Relaxed structures from a DFT study of the reaction Mo(C6H6)2* → Mo(cyclo[CCHCHCHCHCH])(C6H6)* + H* on Mo(110) precovered with 11.4 O per nm²

They can include metastable forms and reference structures, such as a clean host or a free molecule. Learned potentials proposed many of the starting structures, and made any amorphous part.

A slab (Mo100O20), relaxed in rev-vdW-DF2 with the first 50 atoms held:
120
Lattice="13.6343 0 0 -4.5448 12.8545 0 0 0 27.5" pbc="T T F"
Mo 0 0 6
Mo 2.727 0 6
Mo 5.454 0 6
Mo 8.181 0 6
Mo 10.907 0 6
Mo -0.909 2.571 6
Mo 1.818 2.571 6
Mo 4.545 2.571 6
Mo 7.272 2.571 6
Mo 9.998 2.571 6
Mo -1.818 5.142 6
Mo 0.909 5.142 6
Mo 3.636 5.142 6
Mo 6.363 5.142 6
Mo 9.089 5.142 6
Mo -2.727 7.713 6
Mo 0 7.713 6
Mo 2.727 7.713 6
Mo 5.454 7.713 6
Mo 8.181 7.713 6
Mo -3.636 10.284 6
Mo -0.909 10.284 6
Mo 1.818 10.284 6
Mo 4.545 10.284 6
Mo 7.272 10.284 6
Mo 0.909 1.286 8.226
Mo 3.636 1.286 8.226
Mo 6.363 1.286 8.226
Mo 9.089 1.286 8.226
Mo 11.816 1.286 8.226
Mo 0 3.856 8.226
Mo 2.727 3.856 8.226
Mo 5.454 3.856 8.226
Mo 8.181 3.856 8.226
Mo 10.907 3.856 8.226
Mo -0.909 6.427 8.226
Mo 1.818 6.427 8.226
Mo 4.545 6.427 8.226
Mo 7.272 6.427 8.226
Mo 9.999 6.427 8.226
Mo -1.818 8.998 8.226
Mo 0.909 8.998 8.226
Mo 3.636 8.998 8.226
Mo 6.363 8.998 8.226
Mo 9.089 8.998 8.226
Mo -2.727 11.569 8.226
Mo 0 11.569 8.226
Mo 2.727 11.569 8.226
Mo 5.454 11.569 8.226
Mo 8.181 11.569 8.226
Mo 10.893 0.057 10.412
Mo 7.307 2.522 10.439
Mo 9.992 2.627 10.445
Mo 3.674 5.049 10.445
Mo -2.722 7.736 10.448
Mo 7.264 10.352 10.45
Mo -0.001 0.008 10.456
Mo 1.829 2.528 10.465
Mo 4.581 2.468 10.452
Mo 12.717 2.577 10.463
Mo 0.921 5.107 10.467
Mo 6.419 5.103 10.49
Mo -1.813 5.154 10.476
Mo 9.076 5.184 10.473
Mo 2.765 7.628 10.46
Mo 0.017 7.68 10.466
Mo 5.502 7.692 10.462
Mo 8.174 7.75 10.483
Mo -0.892 10.248 10.466
Mo 1.859 10.199 10.463
Mo -3.632 10.284 10.469
Mo 4.581 10.262 10.454
Mo -1.801 12.804 10.464
Mo 0.948 12.762 10.465
Mo 3.674 12.826 10.452
Mo 11.865 1.423 12.641
Mo 8.146 11.744 12.577
Mo 6.524 0.86 12.68
Mo 3.769 1.098 12.72
Mo 1.03 1.301 12.656
Mo 9.089 1.597 12.662
Mo 5.614 3.412 12.665
Mo 2.867 3.681 12.716
Mo 0.11 3.849 12.71
Mo 10.956 3.982 12.661
Mo 4.659 5.997 12.651
Mo 1.929 6.242 12.725
Mo -0.81 6.418 12.727
Mo 10.077 6.595 12.664
Mo 3.757 8.577 12.682
Mo 1.024 8.817 12.724
Mo -1.732 8.987 12.715
Mo 9.076 9.166 12.668
Mo 6.324 9.298 12.666
Mo 2.873 11.149 12.682
Mo 0.105 11.383 12.724
Mo -2.687 11.591 12.723
Mo 5.464 11.874 12.667
Mo 8.188 4.192 12.81
Mo 7.189 6.774 12.835
O 4.647 10.237 13.646
O 3.758 12.805 13.646
O 7.411 2.529 13.654
O 6.218 5.07 13.707
O 5.54 7.662 13.676
O 12.26 2.962 13.849
O 9.39 10.812 13.833
O 5.103 0.154 13.909
O 2.262 0.353 13.9
O 4.189 2.715 13.905
O 1.393 2.871 13.893
O 3.256 5.283 13.919
O 0.483 5.451 13.928
O 11.331 5.559 13.861
O 8.621 5.846 13.851
O 2.361 7.859 13.92
O -0.439 8.039 13.922
O 10.368 8.24 13.867
O 1.455 10.436 13.913
O -1.371 10.622 13.906
